Relaxed structures: amorphous Si0.6Sr0.4O0.97N0.42 on GaN

The learned potential PET-MAD made the insulator by melting and quenching. DFT then relaxed each cell, the stacks only partly.

A periodic stack with two interfaces, and hydrogen caps where the channel is cut (Ga120H18N144O56Si31Sr21), relaxed in r2SCAN:
390
Lattice="9.5674 5.5237 0 -9.5674 5.5237 0 0 0 48.8822" pbc="T T T"
Ga 3.207 5.504 0.091
Ga -1.55 8.235 0.134
Ga -4.742 8.251 0.121
Ga -4.713 2.727 0.162
Ga 6.396 5.474 0.194
N -1.593 4.484 0.474
N 1.59 4.507 0.47
N 1.534 10.129 0.497
N -4.826 4.627 0.561
N 0.117 7.306 0.591
N 0.119 1.85 0.718
N 4.798 4.587 0.747
N -3.153 7.3 0.688
N 3.222 7.346 0.698
N 6.45 7.317 0.718
N -1.568 10.082 0.701
N -6.275 7.36 0.838
Ga -1.596 4.581 2.498
Ga 1.579 4.578 2.521
Ga 1.58 10.13 2.529
Ga -3.17 1.841 2.64
Ga 0.015 1.849 2.616
Ga -4.789 4.631 2.553
Ga 0.029 7.35 2.561
Ga -3.193 7.351 2.606
Ga 3.185 7.365 2.623
Ga -1.582 10.121 2.63
Ga 3.195 1.845 2.687
Ga 4.782 4.597 2.652
N 0 0 3.237
N -4.784 2.762 3.237
N -1.595 2.762 3.237
N 1.595 2.762 3.237
N 4.784 2.762 3.237
N -6.378 5.524 3.237
N -3.189 5.524 3.237
N 0 5.524 3.237
N 3.189 5.524 3.237
N 6.378 5.524 3.237
N -1.595 8.286 3.237
N 1.595 8.286 3.237
Ga 0 0 5.194
Ga -4.784 2.762 5.194
Ga -1.595 2.762 5.194
Ga 1.595 2.762 5.194
Ga 4.784 2.762 5.194
Ga -6.378 5.524 5.194
Ga -3.189 5.524 5.194
Ga 0 5.524 5.194
Ga 3.189 5.524 5.194
Ga 6.378 5.524 5.194
Ga -1.595 8.286 5.194
Ga 1.595 8.286 5.194
N -3.189 1.841 5.835
N 0 1.841 5.835
N 3.189 1.841 5.835
N -7.973 4.603 5.835
N -4.784 4.603 5.835
N -1.595 4.603 5.835
N 1.595 4.603 5.835
N 4.784 4.603 5.835
N 7.973 4.603 5.835
N -3.189 7.365 5.835
N 0 7.365 5.835
N 3.189 7.365 5.835
Ga -3.189 1.841 7.791
Ga 0 1.841 7.791
Ga 3.189 1.841 7.791
Ga -7.973 4.603 7.791
Ga -4.784 4.603 7.791
Ga -1.595 4.603 7.791
Ga 1.595 4.603 7.791
Ga 4.784 4.603 7.791
Ga 7.973 4.603 7.791
Ga -3.189 7.365 7.791
Ga 0 7.365 7.791
Ga 3.189 7.365 7.791
N 0 0 8.432
N -4.784 2.762 8.432
N -1.595 2.762 8.432
N 1.595 2.762 8.432
N 4.784 2.762 8.432
N -6.378 5.524 8.432
N -3.189 5.524 8.432
N 0 5.524 8.432
N 3.189 5.524 8.432
N 6.378 5.524 8.432
N -1.595 8.286 8.432
N 1.595 8.286 8.432
Ga 0 0 10.389
Ga -4.784 2.762 10.389
Ga -1.595 2.762 10.389
Ga 1.595 2.762 10.389
Ga 4.784 2.762 10.389
Ga -6.378 5.524 10.389
Ga -3.189 5.524 10.389
Ga 0 5.524 10.389
Ga 3.189 5.524 10.389
Ga 6.378 5.524 10.389
Ga -1.595 8.286 10.389
Ga 1.595 8.286 10.389
N -3.189 1.841 11.029
N 0 1.841 11.029
N 3.189 1.841 11.029
N -7.973 4.603 11.029
N -4.784 4.603 11.029
N -1.595 4.603 11.029
N 1.595 4.603 11.029
N 4.784 4.603 11.029
N 7.973 4.603 11.029
N -3.189 7.365 11.029
N 0 7.365 11.029
N 3.189 7.365 11.029
H -3.189 1.841 12.049
H 0 1.841 12.049
H 3.189 1.841 12.049
H -7.973 4.603 12.049
H -1.595 4.603 12.049
H 4.784 4.603 12.049
H -3.189 7.365 12.049
H 0 7.365 12.049
H 3.189 7.365 12.049
H -3.189 1.841 16.009
H 0 1.841 16.009
H 3.189 1.841 16.009
H -7.973 4.603 16.009
H -1.595 4.603 16.009
H 4.784 4.603 16.009
H -3.189 7.365 16.009
H 0 7.365 16.009
H 3.189 7.365 16.009
N -3.189 1.841 17.029
N 0 1.841 17.029
N 3.189 1.841 17.029
N -7.973 4.603 17.029
N -4.784 4.603 17.029
N -1.595 4.603 17.029
N 1.595 4.603 17.029
N 4.784 4.603 17.029
N 7.973 4.603 17.029
N -3.189 7.365 17.029
N 0 7.365 17.029
N 3.189 7.365 17.029
Ga 0 0 17.669
Ga -4.784 2.762 17.669
Ga -1.595 2.762 17.669
Ga 1.595 2.762 17.669
Ga 4.784 2.762 17.669
Ga -6.378 5.524 17.669
Ga -3.189 5.524 17.669
Ga 0 5.524 17.669
Ga 3.189 5.524 17.669
Ga 6.378 5.524 17.669
Ga -1.595 8.286 17.669
Ga 1.595 8.286 17.669
N 0 0 19.626
N -4.784 2.762 19.626
N -1.595 2.762 19.626
N 1.595 2.762 19.626
N 4.784 2.762 19.626
N -6.378 5.524 19.626
N -3.189 5.524 19.626
N 0 5.524 19.626
N 3.189 5.524 19.626
N 6.378 5.524 19.626
N -1.595 8.286 19.626
N 1.595 8.286 19.626
Ga -3.189 1.841 20.266
Ga 0 1.841 20.266
Ga 3.189 1.841 20.266
Ga -7.973 4.603 20.266
Ga -4.784 4.603 20.266
Ga -1.595 4.603 20.266
Ga 1.595 4.603 20.266
Ga 4.784 4.603 20.266
Ga 7.973 4.603 20.266
Ga -3.189 7.365 20.266
Ga 0 7.365 20.266
Ga 3.189 7.365 20.266
N -3.189 1.841 22.223
N 0 1.841 22.223
N 3.189 1.841 22.223
N -7.973 4.603 22.223
N -4.784 4.603 22.223
N -1.595 4.603 22.223
N 1.595 4.603 22.223
N 4.784 4.603 22.223
N 7.973 4.603 22.223
N -3.189 7.365 22.223
N 0 7.365 22.223
N 3.189 7.365 22.223
Ga 0 0 22.863
Ga -4.784 2.762 22.863
Ga -1.595 2.762 22.863
Ga 1.595 2.762 22.863
Ga 4.784 2.762 22.863
Ga -6.378 5.524 22.863
Ga -3.189 5.524 22.863
Ga 0 5.524 22.863
Ga 3.189 5.524 22.863
Ga 6.378 5.524 22.863
Ga -1.595 8.286 22.863
Ga 1.595 8.286 22.863
N 0 0 24.82
N -4.784 2.762 24.82
N -1.595 2.762 24.82
N 1.595 2.762 24.82
N 4.784 2.762 24.82
N -6.378 5.524 24.82
N -3.189 5.524 24.82
N 0 5.524 24.82
N 3.189 5.524 24.82
N 6.378 5.524 24.82
N -1.595 8.286 24.82
N 1.595 8.286 24.82
Ga -4.796 4.625 25.447
Ga -1.596 4.599 25.442
Ga 1.591 4.611 25.441
Ga -3.209 7.368 25.438
Ga -3.175 1.841 25.452
Ga -0.012 1.836 25.484
Ga 3.184 1.855 25.478
Ga -7.97 4.616 25.492
Ga 4.766 4.599 25.465
Ga 7.971 4.635 25.454
Ga 3.167 7.347 25.477
Ga 0.03 7.366 25.469
N -1.647 4.629 27.339
N 1.519 4.674 27.336
N -0.085 1.835 27.418
N -3.209 1.868 27.431
N 3.157 1.933 27.408
N 4.708 4.618 27.369
N -7.964 4.68 27.398
N -4.829 4.653 27.428
N 7.906 4.662 27.435
N -3.209 7.408 27.411
N 0.054 7.444 27.483
N 3.158 7.356 27.472
Ga -4.819 2.795 27.789
Ga -1.586 8.334 27.753
Ga 1.5 2.817 27.988
Ga -0.059 5.538 28.026
Ga 6.263 5.54 28.04
Ga -3.216 5.56 28.019
Ga -1.614 2.821 28.099
Ga 4.752 2.82 28.12
Ga 3.092 5.475 28.131
Ga -6.41 5.645 28.127
Ga -0.021 0.019 28.173
Ga 1.662 8.431 28.192
O 0.913 3.25 29.637
O -0.601 5.64 29.763
O 5.78 5.552 29.807
O -2.049 3.21 29.87
O -3.169 5.61 29.856
O 2.252 8.817 29.922
N 0.209 10.66 29.939
N 4.825 2.894 30.034
N 3 5.075 29.99
N -6.473 5.921 29.996
Si -1.852 4.762 30.349
Si 4.601 4.623 30.534
Si -7.739 4.817 30.557
Si 1.782 4.034 30.759
Si -5.805 7.261 30.858
O 2.623 2.752 31.454
Sr -2.529 7.673 31.519
Si -0.303 10.726 31.642
O -1.791 4.906 31.968
Sr 6.382 7.13 31.99
N 0.979 4.646 32.058
O 4.728 5.05 32.059
O -1.413 9.641 32.056
O -0.864 1.117 32.155
N -8.2 4.927 32.181
O -5.06 6.743 32.23
Sr 2.377 6.96 32.305
O -0.323 7.019 32.627
Si -0.356 5.41 32.688
Sr 0.976 2.119 33.187
N 4.47 7.837 33.562
O -3.567 8.351 33.706
Si -4.708 7.234 33.813
Sr -6.337 4.588 33.974
O -0.536 5.011 34.283
O 3.438 2.329 34.446
Sr 4.425 4.729 34.352
Sr -1.017 8.654 34.376
O -4.303 5.91 34.549
O 2.1 5.737 34.558
Si -4.318 2.535 35.05
O -2.7 2.772 35.139
Si 0.858 4.912 35.201
O 1.214 9.097 35.283
N 1.129 3.322 35.544
N -8.065 6.246 35.572
Si 2.342 2.177 35.842
O 5.017 6.527 35.863
N -5.124 3.626 36.09
Sr -2.817 5.134 36.132
Sr 2.547 7.335 36.36
Si 1.169 10.322 36.356
Sr -0.883 1.821 36.483
O 0.435 5.755 36.561
N -1.447 7.827 36.803
N 6.452 4.532 36.926
O -0.394 10.395 37.036
O 3.18 2.446 37.171
Si 5.56 5.854 37.256
Si -1.69 9.347 37.547
Si -5.574 4.22 37.593
Si -0.355 6.826 37.634
N -7.337 4.539 37.679
O -4.521 5.347 38.121
O 4.122 5.747 38.159
O 6.098 7.105 38.267
N 0.991 7.475 38.46
Sr -4.411 7.824 38.492
O -0.267 2.572 38.641
O -1.19 5.782 38.571
Sr 1.417 4.373 38.72
N 3.66 8.449 38.751
Si 1.903 8.836 38.993
Si 4.595 7.114 39.108
O -1.797 9.274 39.179
Sr 1.359 0.869 39.258
Sr -1.976 3.818 39.745
O 2.874 2.646 39.953
N 1.354 9.581 40.383
Sr -0.474 7.568 40.624
N 4.882 6.799 40.677
O 0.229 4.818 40.882
O 5.224 3.349 40.998
Sr 6.908 5.174 41.002
Si 3.622 3.348 41.162
O 3.074 4.855 41.423
Si 3.819 6.275 41.834
O -1.424 3.116 42.107
O -2.297 6.681 42.143
Si -0.141 4.073 42.217
Sr 2.414 9.553 42.442
O 3.358 2.481 42.586
O 2.673 7.138 42.558
O 5.003 5.864 42.958
O -1.757 9.413 43.005
O 0.945 3.23 43.147
Sr -3.896 8.239 43.357
O -0.486 5.205 43.454
Si -1.965 6.01 43.539
Si 2.118 2.221 43.627
O -7.844 6.205 43.717
N -3.146 5.003 44.196
O 0.636 8.736 44.178
Si -0.981 8.888 44.3
Si 5.201 6.213 44.507
Sr -1.577 3.068 44.58
Sr 1.477 6.453 44.648
N -1.617 7.276 44.763
N 6.708 6.626 45.025
O 3.986 7.257 45.014
O 2.528 2.808 45.128
O 4.796 4.694 45.075
O -5.103 6.701 45.23
Si -4.117 5.376 45.492
O -1.18 10.042 45.531
O -5.396 4.299 45.696
Sr -8.274 5.012 45.761
Si 7.486 5.748 46.203
Si 3.442 1.997 46.253
Si 3.915 8.311 46.28
Si -1.666 6.688 46.418
Si 4.682 4.565 46.681
N -3.077 5.721 46.838
O -0.303 5.778 46.825
O 2.382 8.366 46.919
N 4.454 3.001 47.168
O 6.221 5.077 47.194
O 3.507 5.563 47.156
O -1.572 8.069 47.234
N -1.065 1.053 47.315
N -7.164 6.675 47.315
O 5.121 8.02 47.271
Ga -3.201 5.492 48.729
Ga -0.015 5.476 48.702
Ga -0.122 0.102 48.82
Ga -1.504 2.514 48.771
Ga 1.756 2.545 48.83
Ga -6.44 5.645 48.836
Ga 1.715 8.268 48.805

A periodic stack with two interfaces, and hydrogen caps where the channel is cut (Ga120H18N144O56Si31Sr21), relaxed in r2SCAN:
390
Lattice="9.5674 5.5237 0 -9.5674 5.5237 0 0 0 49.7457" pbc="T T T"
Ga -4.777 2.76 0.028
Ga -3.249 5.541 0.019
Ga 1.564 2.744 0.104
Ga -1.601 2.79 0.098
Ga -6.373 5.475 0.126
Ga 1.541 8.262 0.151
N -0.02 1.808 0.642
N 4.804 4.606 0.587
N 7.973 4.62 0.562
N -1.586 4.667 0.567
N -6.388 7.329 0.64
N -3.26 7.383 0.626
N 3.174 7.368 0.625
N -3.193 1.854 0.706
N -4.802 4.58 0.726
N 1.571 4.607 0.654
N -0.043 7.342 0.664
N 1.58 10.119 0.682
Ga 7.971 4.605 2.549
Ga -0.004 1.831 2.606
Ga -4.781 4.597 2.638
Ga -1.586 4.625 2.562
Ga 1.583 4.616 2.588
Ga 4.792 4.602 2.562
Ga -6.37 7.364 2.606
Ga -3.201 7.373 2.575
Ga -0.016 7.352 2.594
Ga 3.193 7.362 2.598
Ga 6.375 7.362 2.621
Ga 1.588 10.129 2.63
N 0 0 3.237
N -4.784 2.762 3.237
N -1.595 2.762 3.237
N 1.595 2.762 3.237
N 4.784 2.762 3.237
N -6.378 5.524 3.237
N -3.189 5.524 3.237
N 0 5.524 3.237
N 3.189 5.524 3.237
N 6.378 5.524 3.237
N -1.595 8.286 3.237
N 1.595 8.286 3.237
Ga 0 0 5.194
Ga -4.784 2.762 5.194
Ga -1.595 2.762 5.194
Ga 1.595 2.762 5.194
Ga 4.784 2.762 5.194
Ga -6.378 5.524 5.194
Ga -3.189 5.524 5.194
Ga 0 5.524 5.194
Ga 3.189 5.524 5.194
Ga 6.378 5.524 5.194
Ga -1.595 8.286 5.194
Ga 1.595 8.286 5.194
N -3.189 1.841 5.835
N 0 1.841 5.835
N 3.189 1.841 5.835
N -7.973 4.603 5.835
N -4.784 4.603 5.835
N -1.595 4.603 5.835
N 1.595 4.603 5.835
N 4.784 4.603 5.835
N 7.973 4.603 5.835
N -3.189 7.365 5.835
N 0 7.365 5.835
N 3.189 7.365 5.835
Ga -3.189 1.841 7.792
Ga 0 1.841 7.792
Ga 3.189 1.841 7.792
Ga -7.973 4.603 7.792
Ga -4.784 4.603 7.792
Ga -1.595 4.603 7.792
Ga 1.595 4.603 7.792
Ga 4.784 4.603 7.792
Ga 7.973 4.603 7.792
Ga -3.189 7.365 7.792
Ga 0 7.365 7.792
Ga 3.189 7.365 7.792
N 0 0 8.432
N -4.784 2.762 8.432
N -1.595 2.762 8.432
N 1.595 2.762 8.432
N 4.784 2.762 8.432
N -6.378 5.524 8.432
N -3.189 5.524 8.432
N 0 5.524 8.432
N 3.189 5.524 8.432
N 6.378 5.524 8.432
N -1.595 8.286 8.432
N 1.595 8.286 8.432
Ga 0 0 10.389
Ga -4.784 2.762 10.389
Ga -1.595 2.762 10.389
Ga 1.595 2.762 10.389
Ga 4.784 2.762 10.389
Ga -6.378 5.524 10.389
Ga -3.189 5.524 10.389
Ga 0 5.524 10.389
Ga 3.189 5.524 10.389
Ga 6.378 5.524 10.389
Ga -1.595 8.286 10.389
Ga 1.595 8.286 10.389
N -3.189 1.841 11.029
N 0 1.841 11.029
N 3.189 1.841 11.029
N -7.973 4.603 11.029
N -4.784 4.603 11.029
N -1.595 4.603 11.029
N 1.595 4.603 11.029
N 4.784 4.603 11.029
N 7.973 4.603 11.029
N -3.189 7.365 11.029
N 0 7.365 11.029
N 3.189 7.365 11.029
H -3.189 1.841 12.049
H 0 1.841 12.049
H 3.189 1.841 12.049
H -7.973 4.603 12.049
H -1.595 4.603 12.049
H 4.784 4.603 12.049
H -3.189 7.365 12.049
H 0 7.365 12.049
H 3.189 7.365 12.049
H -3.189 1.841 16.009
H 0 1.841 16.009
H 3.189 1.841 16.009
H -7.973 4.603 16.009
H -1.595 4.603 16.009
H 4.784 4.603 16.009
H -3.189 7.365 16.009
H 0 7.365 16.009
H 3.189 7.365 16.009
N -3.189 1.841 17.029
N 0 1.841 17.029
N 3.189 1.841 17.029
N -7.973 4.603 17.029
N -4.784 4.603 17.029
N -1.595 4.603 17.029
N 1.595 4.603 17.029
N 4.784 4.603 17.029
N 7.973 4.603 17.029
N -3.189 7.365 17.029
N 0 7.365 17.029
N 3.189 7.365 17.029
Ga 0 0 17.669
Ga -4.784 2.762 17.669
Ga -1.595 2.762 17.669
Ga 1.595 2.762 17.669
Ga 4.784 2.762 17.669
Ga -6.378 5.524 17.669
Ga -3.189 5.524 17.669
Ga 0 5.524 17.669
Ga 3.189 5.524 17.669
Ga 6.378 5.524 17.669
Ga -1.595 8.286 17.669
Ga 1.595 8.286 17.669
N 0 0 19.626
N -4.784 2.762 19.626
N -1.595 2.762 19.626
N 1.595 2.762 19.626
N 4.784 2.762 19.626
N -6.378 5.524 19.626
N -3.189 5.524 19.626
N 0 5.524 19.626
N 3.189 5.524 19.626
N 6.378 5.524 19.626
N -1.595 8.286 19.626
N 1.595 8.286 19.626
Ga -3.189 1.841 20.266
Ga 0 1.841 20.266
Ga 3.189 1.841 20.266
Ga -7.973 4.603 20.266
Ga -4.784 4.603 20.266
Ga -1.595 4.603 20.266
Ga 1.595 4.603 20.266
Ga 4.784 4.603 20.266
Ga 7.973 4.603 20.266
Ga -3.189 7.365 20.266
Ga 0 7.365 20.266
Ga 3.189 7.365 20.266
N -3.189 1.841 22.223
N 0 1.841 22.223
N 3.189 1.841 22.223
N -7.973 4.603 22.223
N -4.784 4.603 22.223
N -1.595 4.603 22.223
N 1.595 4.603 22.223
N 4.784 4.603 22.223
N 7.973 4.603 22.223
N -3.189 7.365 22.223
N 0 7.365 22.223
N 3.189 7.365 22.223
Ga 0 0 22.863
Ga -4.784 2.762 22.863
Ga -1.595 2.762 22.863
Ga 1.595 2.762 22.863
Ga 4.784 2.762 22.863
Ga -6.378 5.524 22.863
Ga -3.189 5.524 22.863
Ga 0 5.524 22.863
Ga 3.189 5.524 22.863
Ga 6.378 5.524 22.863
Ga -1.595 8.286 22.863
Ga 1.595 8.286 22.863
N 0 0 24.82
N -4.784 2.762 24.82
N -1.595 2.762 24.82
N 1.595 2.762 24.82
N 4.784 2.762 24.82
N -6.378 5.524 24.82
N -3.189 5.524 24.82
N 0 5.524 24.82
N 3.189 5.524 24.82
N 6.378 5.524 24.82
N -1.595 8.286 24.82
N 1.595 8.286 24.82
Ga 0.043 7.346 25.441
Ga -3.221 7.357 25.383
Ga -3.186 1.849 25.49
Ga 0.004 1.828 25.481
Ga -4.791 4.592 25.454
Ga -1.581 4.6 25.453
Ga 1.619 4.606 25.472
Ga 4.774 4.613 25.515
Ga 7.969 4.659 25.463
Ga -6.376 7.362 25.457
Ga 3.182 7.361 25.514
Ga 1.593 10.118 25.556
N -3.212 7.379 27.324
N 0.028 1.784 27.408
N -3.15 1.867 27.439
N -4.756 4.594 27.382
N -1.551 4.613 27.382
N 1.665 4.609 27.38
N -6.34 7.358 27.386
N 0.018 7.366 27.416
N 3.182 7.371 27.442
N 4.788 4.618 27.473
N 7.943 4.641 27.471
Ga -1.601 8.292 27.539
N 1.614 10.11 27.548
Ga -3.149 5.524 27.92
Ga 1.635 2.748 27.965
Ga -4.785 2.765 28.044
Ga -1.524 2.762 28.026
Ga 4.78 2.785 28.067
Ga -6.33 5.535 28.058
Ga 0.056 5.503 28.067
Ga 3.207 5.54 28.226
Ga 6.338 5.578 28.183
Ga -9.552 5.521 28.289
Ga 1.617 8.257 28.306
O -3.196 5.813 29.734
O 1.526 2.737 29.785
O -1.171 3.008 29.836
N 0.38 5.296 29.903
O -5.901 5.668 29.867
O -4.657 8.035 29.894
O 4.79 8.207 29.9
O 6.024 5.834 29.984
O -0.257 10.763 30.049
N 3.269 5.833 30.149
N 1.368 7.944 30.162
Si 0.279 3.638 30.401
Si -4.548 6.486 30.417
Si 1.63 6.304 30.622
Si 4.753 6.66 30.66
Sr -1.024 8.581 30.687
Sr -2.923 3.931 31.33
Sr -6.573 3.895 31.546
N 0.374 3.381 32.03
N -4.49 6.228 32.038
Sr 2.773 2.447 32.135
Sr -0.571 0.873 32.248
O 1.388 6.021 32.243
N 4.913 7.143 32.276
O -1.226 9.373 32.817
O -7.731 5.795 32.981
Si 0.707 4.671 33.082
N -2.429 3.016 33.499
Si -4.201 6.754 33.611
Si 6.005 7.3 33.582
O -3.682 8.427 33.606
O 6.57 5.595 33.69
Si -2.439 9.542 33.896
O 1.938 4.112 34.023
N -0.573 5.251 33.995
O -6.14 4.006 34.052
Si -6.796 5.566 34.302
Sr 3.937 5.238 34.364
O -3.124 5.764 34.37
Si -2.009 4.425 34.484
N -5.637 6.765 34.537
Sr -0.006 7.624 34.697
O 2.404 7.216 34.946
N 5.1 7.46 35.096
Si 3.581 8.278 35.154
O -1.804 9.184 35.32
O -7.765 5.291 35.646
O -2.013 1.167 36.023
N -1.883 4.078 36.12
Sr 0.611 4.641 36.331
Si 5.917 6.727 36.458
O -6.064 3.517 36.605
N 5.234 5.24 36.77
Si -1.679 2.626 36.873
Sr -4.351 6.798 36.874
Si -7.163 4.649 37.027
Sr -1.381 10.149 37.43
O -0.217 2.49 37.533
N 0.015 6.868 37.482
O -3.159 2.216 37.737
O 1.175 9.375 37.817
Si 4.274 4.683 38.039
O 2.592 5.027 38.002
O -6.408 5.703 37.964
O 4.269 3.059 38.25
O -2.527 7.953 38.168
Si 0.981 7.829 38.546
Si -1.293 7.005 38.583
Sr 1.696 2.566 39.074
O -1.948 5.688 39.333
N 2.365 7.488 39.42
N 4.524 5.496 39.555
Si 2.825 5.849 39.556
O -0.359 7.974 39.649
Sr -6.296 4.369 40.002
O 8.139 5.306 40.079
Sr 6.333 7.194 40.148
O -8.295 5.779 40.218
Sr -3.637 8.93 40.214
N -0.476 2.371 40.508
O -3.825 4.064 40.561
O 2.009 4.921 40.62
Si -0.205 0.706 40.684
Si -2.757 5.285 40.719
N -3.503 6.6 41.439
O -1.533 4.698 41.748
Si -1.006 3.156 41.868
Sr -0.429 8.945 41.902
O -0.174 0.313 42.373
N -2.147 2.191 42.778
N -2.791 8.956 42.798
Sr 1.965 4.993 42.912
Si -3.301 7.285 42.949
O 0.168 2.982 43.185
Si -0.749 1.448 43.416
O 4.338 4.985 43.4
O 1.285 8.186 43.406
Sr -3.458 4.107 43.726
Si 5.432 3.852 43.77
O -4.754 7.798 43.775
O -2.611 6.332 44.078
O -0.493 0.949 44.91
Si 1.344 8.104 44.974
O 5.838 4.146 45.35
Sr 4.661 6.25 45.475
N 2.204 6.784 45.558
O -4.759 4.748 45.737
O -0.172 7.978 45.71
O 1.774 9.58 45.733
O -2.933 2.219 45.784
O 2.156 4.122 45.99
Sr -0.108 2.923 46.109
Sr 7.995 4.723 46.128
Sr -3.681 7.194 46.087
Si 1.858 5.708 46.76
Si -4.816 4.453 47.275
Si -0.245 7.497 47.28
Si 1.644 9.897 47.296
Si -3.041 2.13 47.369
Si 2.924 3.624 47.419
N 0.327 5.895 47.613
O 4.275 2.798 47.794
O -9.074 5.397 47.821
N -1.671 8.105 47.833
N -4.496 2.893 47.899
O -6.436 4.83 47.931
N 3.105 5.274 47.878
O 6.495 6.056 47.867
O -1.665 2.774 48.004
O 1.648 2.78 48.014
O -3.885 5.579 48.031
O 1.197 8.428 47.988
Ga 0.045 5.55 49.581
Ga 4.736 2.758 49.669
Ga 3.187 5.53 49.727
Ga 6.384 5.581 49.693
Ga -1.658 8.267 49.668
Ga 0.022 11.033 49.694
